Relaxed structures: Fm-3m CaS(100) on Fm-3m Na2O(110)

4 cells of CaS(100) on 3 of Na2O(110), with [001] along [001]; the film is strained by +1.9% and −3.9% in the plane and +0.6% along its normal. The learned potential PET-MAD placed the film on the substrate, for up to three pairs of terminations. DFT then relaxed up to 6 Å on each side of the interface, with the rest of the substrate held and the rest of the film rigid, and the same atoms of each slab alone.

The interface (28 Ca, 60 Na, 30 O and 28 S atoms), relaxed in r2SCAN+rVV10:
146
Lattice="0 5.461 0 -11.5845 0 0 0 0 50.4" pbc="T T F"
Na -11.582 1.464 6.574
Na -7.72 1.464 6.574
Na -3.859 1.464 6.574
Na -11.583 3.99 6.577
Na -7.721 3.99 6.577
Na -3.86 3.99 6.577
O -9.652 2.729 6.729
O -5.79 2.729 6.729
O -1.929 2.729 6.729
Na -9.654 4.098 8.549
Na -5.792 4.098 8.549
Na -1.931 4.098 8.549
O -7.723 5.46 8.465
O -3.861 5.46 8.465
O 0 5.46 8.465
Na -9.653 1.36 8.55
Na -5.791 1.36 8.55
Na -1.93 1.36 8.55
Na -7.723 1.367 10.46
Na -3.861 1.367 10.46
Na 0 1.367 10.46
O -9.652 2.73 10.478
O -5.791 2.73 10.478
O -1.929 2.73 10.478
Na -7.723 4.093 10.46
Na -3.862 4.093 10.46
Na 0 4.093 10.46
O -7.723 0 12.38
O -3.861 0 12.38
O 0 0 12.38
Na -9.654 1.365 12.38
Na -5.792 1.365 12.38
Na -1.931 1.365 12.38
Na -9.654 4.096 12.38
Na -5.792 4.096 12.38
Na -1.931 4.096 12.38
Na -7.723 1.365 14.31
Na -3.861 1.365 14.31
Na 0 1.365 14.31
O -9.654 2.731 14.31
O -5.792 2.731 14.31
O -1.931 2.731 14.31
Na -7.723 4.096 14.31
Na -3.861 4.096 14.31
Na 0 4.096 14.31
O -7.723 0 16.241
O -3.861 0 16.241
O 0 0 16.241
Na -9.654 1.365 16.241
Na -5.792 1.365 16.241
Na -1.931 1.365 16.241
Na -9.654 4.096 16.241
Na -5.792 4.096 16.241
Na -1.931 4.096 16.241
Na -7.723 1.365 18.172
Na -3.861 1.365 18.172
Na 0 1.365 18.172
O -9.654 2.731 18.172
O -5.792 2.731 18.172
O -1.931 2.731 18.172
Na -7.723 4.096 18.172
Na -3.861 4.096 18.172
Na 0 4.096 18.172
O 0.001 5.46 19.985
Na -9.61 1.357 20.088
Na -1.972 1.357 20.087
Na -9.614 4.107 20.089
Na -1.97 4.108 20.088
O -7.694 0.003 20.16
O -3.891 0.003 20.159
Na -5.793 1.372 20.168
Na -5.792 4.095 20.168
Na 0.001 1.388 21.817
Na 0 4.059 21.819
O -9.646 2.732 22.016
O -1.939 2.731 22.012
Na -7.755 1.38 22.145
Na -3.829 1.377 22.138
Na -7.757 4.099 22.137
Na -3.829 4.098 22.138
O -5.792 2.742 22.27
O -0.002 5.452 23.492
Na -9.835 1.333 23.911
Na -1.752 1.336 23.903
Na -9.813 4.135 23.909
Na -1.771 4.131 23.904
O -7.89 0.016 24.083
O -3.69 0.016 24.082
Na -5.788 1.258 24.131
Na -5.795 4.244 24.124
Ca -8.47 0.031 26.327
Ca -3.093 0.031 26.322
S -8.663 2.763 26.522
S -2.889 2.762 26.519
S -11.563 0.045 26.706
S -5.78 0.035 26.829
Ca -11.57 2.775 26.924
Ca -5.777 2.765 27.063
Ca -11.568 0.04 29.534
S -8.654 0.037 29.547
S -2.899 0.036 29.544
Ca -8.698 2.767 29.542
Ca -2.854 2.767 29.542
Ca -5.777 0.037 29.649
S -11.569 2.771 29.623
S -5.776 2.767 29.674
S -11.568 0.038 32.434
Ca -8.672 0.038 32.434
S -5.776 0.038 32.434
Ca -2.88 0.038 32.434
Ca -11.568 2.768 32.434
S -8.672 2.768 32.434
Ca -5.776 2.768 32.434
S -2.88 2.768 32.434
Ca -11.568 0.038 35.294
S -8.672 0.038 35.294
Ca -5.776 0.038 35.294
S -2.88 0.038 35.294
S -11.568 2.768 35.294
Ca -8.672 2.768 35.294
S -5.776 2.768 35.294
Ca -2.88 2.768 35.294
S -11.568 0.038 38.154
Ca -8.672 0.038 38.154
S -5.776 0.038 38.154
Ca -2.88 0.038 38.154
Ca -11.568 2.768 38.154
S -8.672 2.768 38.154
Ca -5.776 2.768 38.154
S -2.88 2.768 38.154
Ca -11.562 0.037 41.022
S -8.67 0.038 40.986
Ca -5.77 0.037 41.022
S -2.878 0.038 40.986
S -11.566 2.768 40.986
Ca -8.666 2.767 41.022
S -5.774 2.768 40.986
Ca -2.874 2.767 41.022
Ca -8.667 0.037 43.791
Ca -2.874 0.037 43.791
Ca -11.563 2.767 43.791
Ca -5.771 2.767 43.791
S -11.563 0.038 43.875
S -5.771 0.038 43.875
S -8.667 2.768 43.875
S -2.875 2.768 43.875

The strained slab of Fm-3m CaS(100) alone (28 Ca and 28 S atoms), relaxed in r2SCAN+rVV10:
56
Lattice="0 5.461 0 -11.5845 0 0 0 0 30.24" pbc="T T F"
S -11.566 0.041 6.538
S -5.774 0.041 6.538
S -8.67 2.771 6.538
S -2.878 2.771 6.538
Ca -8.67 0.041 6.634
Ca -2.877 0.041 6.634
Ca -11.566 2.772 6.633
Ca -5.774 2.772 6.634
Ca -11.567 0.041 9.4
S -8.671 0.041 9.422
Ca -5.775 0.041 9.4
S -2.879 0.041 9.422
S -11.567 2.772 9.422
Ca -8.671 2.772 9.4
S -5.775 2.772 9.422
Ca -2.879 2.772 9.4
S -11.569 0.042 12.26
Ca -8.673 0.042 12.26
S -5.777 0.042 12.26
Ca -2.88 0.042 12.26
Ca -11.569 2.772 12.26
S -8.673 2.772 12.26
Ca -5.777 2.772 12.26
S -2.88 2.772 12.26
Ca -11.569 0.042 15.121
S -8.673 0.042 15.121
Ca -5.777 0.042 15.121
S -2.88 0.042 15.121
S -11.569 2.772 15.121
Ca -8.673 2.772 15.121
S -5.777 2.772 15.121
Ca -2.88 2.772 15.121
S -11.569 0.042 17.981
Ca -8.673 0.042 17.981
S -5.777 0.042 17.981
Ca -2.88 0.042 17.981
Ca -11.569 2.772 17.981
S -8.673 2.772 17.981
Ca -5.777 2.772 17.981
S -2.88 2.772 17.981
Ca -11.563 0.041 20.848
S -8.671 0.042 20.813
Ca -5.771 0.041 20.848
S -2.878 0.042 20.813
S -11.567 2.772 20.813
Ca -8.667 2.771 20.848
S -5.774 2.772 20.813
Ca -2.874 2.771 20.848
Ca -8.667 0.041 23.617
Ca -2.875 0.041 23.617
Ca -11.563 2.771 23.617
Ca -5.771 2.771 23.617
S -11.564 0.042 23.701
S -5.771 0.042 23.701
S -8.668 2.772 23.701
S -2.875 2.772 23.701
